Relaxed surfaces of YMoO3 (Pnma)

Miller indices refer to the conventional cell with roughly a = 5.9 Å, b = 8.1 Å, c = 5.5 Å. A slab's termination, or an adsorbate's site, needn't be the most stable one. Unless it was free, the lattice is the bulk crystal's, which may come from another functional.

A (121) slab (16 Mo, 48 O and 16 Y atoms), relaxed in r2SCAN+U:
80
Lattice="7.9475 0 0 -0.5231 11.1595 0 0 0 26.0577" pbc="T T F"
O 6.872 9.572 7.76
O 3.945 1.988 7.996
O -0.107 3.457 8.022
O 4.061 7.451 8.045
O 2.048 5.215 8.152
Y 2.049 2.942 8.649
Y 5.904 2.886 8.796
Mo 0.128 5.373 8.791
Mo -0.293 11.005 8.805
Mo 4.254 0.134 8.891
Mo 3.881 5.618 8.926
O 1.782 10.431 8.93
Y 5.951 8.15 8.976
O 6.261 0.725 9.098
Y 2.285 8.3 9.122
O 5.979 5.39 9.331
O 0.247 7.427 9.532
O 4.37 9.482 9.93
O 1.062 1.551 10.061
O 3.477 3.869 10.104
O 3.166 6.678 10.519
O 0.522 4.588 10.629
O 7.431 10.133 10.654
O 4.009 0.797 10.805
O 6.203 2.825 10.976
Y 2.003 0.035 11.441
Y 6.143 0.156 11.417
O 5.974 7.514 11.434
Mo 0 8.245 11.54
Mo 0.264 2.73 11.64
Y 6.421 5.316 11.631
O 2.005 8.962 11.601
Mo 4.219 2.742 11.692
Mo 4.025 8.277 11.654
Y 2.326 5.211 11.946
O 2.235 2.76 12.412
O 4.478 4.667 12.571
O 0.591 6.539 12.622
O 7.82 0.967 12.698
O 4.791 9.824 12.849
O 7.392 3.93 13.209
O 4.886 1.628 13.36
O 3.644 7.215 13.436
O -0.243 9.088 13.487
O 2.001 10.994 13.646
Y 1.909 8.543 14.112
Mo 0.21 5.478 14.404
Y 5.762 8.439 14.426
Mo 0.016 11.013 14.366
Mo 3.971 11.024 14.417
O 2.231 4.792 14.457
Mo 4.235 5.51 14.518
Y 6.563 2.439 14.641
Y 2.756 2.56 14.616
O 6.209 6.24 14.624
O 5.979 10.93 15.082
O 0.749 1.798 15.253
O 4.752 3.621 15.403
O 3.714 9.166 15.429
O 1.069 7.076 15.538
O 3.696 1.043 15.997
O 0.758 9.886 15.954
O -0.134 4.272 16.127
O 3.989 6.327 16.526
O 6.204 8.365 16.726
Y 1.951 5.454 16.936
O 6.445 1.87 16.96
O 2.454 3.323 17.127
Y 6.232 5.605 17.081
Mo 0.354 8.137 17.132
Mo 0.504 2.461 17.166
Mo 4.528 2.749 17.252
Mo 4.107 8.381 17.267
Y 6.279 10.869 17.261
Y 2.186 10.812 17.408
O 2.187 8.539 17.906
O 0.174 6.304 18.012
O 4.342 10.297 18.036
O 0.813 0.607 18.061
O 5.31 4.182 18.297

A (100) slab (8 Mo, 24 O and 8 Y atoms), relaxed in r2SCAN+U:
40
Lattice="5.4317 0 0 0 7.8515 0 0 0 26.2247" pbc="T T F"
O 0.746 4.093 7.913
O 0.746 7.68 7.917
O 3.257 5.888 8.341
Y 0.02 1.961 8.562
Mo 2.566 3.993 8.804
Mo 2.565 7.782 8.808
Y 5.335 5.886 8.911
O 2.042 1.962 9.169
O 4.36 0.547 9.927
O 4.36 3.379 9.924
O 1.904 4.329 10.662
O 1.907 7.452 10.669
O 4.791 5.889 11.175
Y 2.933 1.962 11.294
Mo 0.072 3.937 11.638
Mo 0.072 7.841 11.64
O 0.797 1.963 12.021
Y 2.714 5.886 12.087
O 3.843 0.531 12.829
O 3.84 3.4 12.824
O 1.127 4.457 13.396
O 1.125 7.325 13.401
Y 5.43 1.961 14.137
O 3.513 5.889 14.204
Mo 2.788 0.012 14.587
Mo 2.788 3.915 14.584
Y 0.218 5.887 14.93
O 2.075 1.963 15.049
O 4.62 0.403 15.563
O 4.623 3.526 15.556
O 1.645 4.472 16.298
O 1.645 7.305 16.301
O 4.758 5.888 17.055
Y 2.619 1.96 17.314
Mo 5.281 0.067 17.421
Mo 5.281 3.856 17.416
Y 2.736 5.887 17.663
O 0.541 1.962 17.884
O 3.461 0.167 18.311
O 3.462 3.754 18.308

A (010) slab (8 Mo, 24 O and 8 Y atoms), relaxed in r2SCAN+U with the first 14 atoms held:
40
Lattice="5.4317 0 0 0 5.8018 0 0 0 29.5656" pbc="T T F"
Mo 0 0 12.101
Mo 2.716 2.901 12.101
O 3.715 1.111 12.627
O 4.433 4.012 12.627
O 0.745 0.378 14.064
Y 5.318 2.507 14.064
O 1.971 3.279 14.064
Y 2.829 5.408 14.064
O 3.715 1.111 15.501
O 4.433 4.012 15.501
Mo 0 0 16.027
Mo 2.716 2.901 16.027
O 0.999 1.79 16.553
O 1.717 4.691 16.553
O 3.794 1.103 7.896
O 4.484 4.04 7.927
Mo 2.807 2.908 8.236
Mo 5.275 5.79 8.235
O 1.112 1.607 8.736
O 1.594 4.594 8.764
Y 0.142 3.244 10.028
Y 2.565 0.351 10.074
O 3.424 2.532 10.142
O 4.718 5.429 10.153
O 0.984 1.8 11.596
O 1.74 4.709 11.623
Y 2.603 0.41 17.942
Y 0.111 3.312 17.938
O 3.472 2.524 18.007
O 4.67 5.423 18.004
O 0.957 1.876 19.466
O 1.739 4.768 19.451
Mo 5.41 0.041 19.974
Mo 2.725 2.946 19.975
O 3.734 1.185 20.608
O 4.396 4.092 20.619
Y 0.035 2.504 21.807
Y 2.672 5.411 21.821
O 0.733 0.457 21.893
O 1.968 3.366 21.895

A (001) slab (8 Mo, 24 O and 8 Y atoms), relaxed in r2SCAN+U:
40
Lattice="5.8018 0 0 0 7.8515 0 0 0 25.445" pbc="T T F"
O 3.724 4.145 7.876
O 3.724 7.633 7.878
O 5.286 1.963 8.152
Y 3.1 1.963 8.512
Y 2.655 5.889 8.649
Mo 5.613 0.028 8.674
Mo 5.613 3.899 8.672
O 0.41 5.889 9.184
O 1.725 0.551 9.686
O 1.725 3.376 9.684
O 4.904 0.337 10.526
O 4.904 3.588 10.524
O 3.343 5.889 10.67
Y 0.517 1.964 11.221
Mo 2.979 0.01 11.371
Mo 2.979 3.916 11.37
Y 5.522 5.889 11.449
O 2.629 1.963 12.108
O 1.233 4.477 12.403
O 1.234 7.298 12.405
O 4.135 4.48 13.04
O 4.134 7.3 13.042
O 5.53 1.963 13.337
Y 2.621 5.888 13.996
Mo 0.078 0.009 14.075
Mo 0.078 3.916 14.074
Y 3.418 1.962 14.224
O 0.442 5.888 14.775
O 2.003 0.337 14.921
O 2.004 3.588 14.919
O 4.626 0.55 15.761
O 4.626 3.374 15.759
O 3.311 5.888 16.261
Mo 2.712 0.027 16.772
Mo 2.712 3.898 16.771
Y 5.556 5.888 16.796
Y 0.2 1.962 16.933
O 2.385 1.962 17.293
O 0.823 4.144 17.567
O 0.823 7.632 17.569
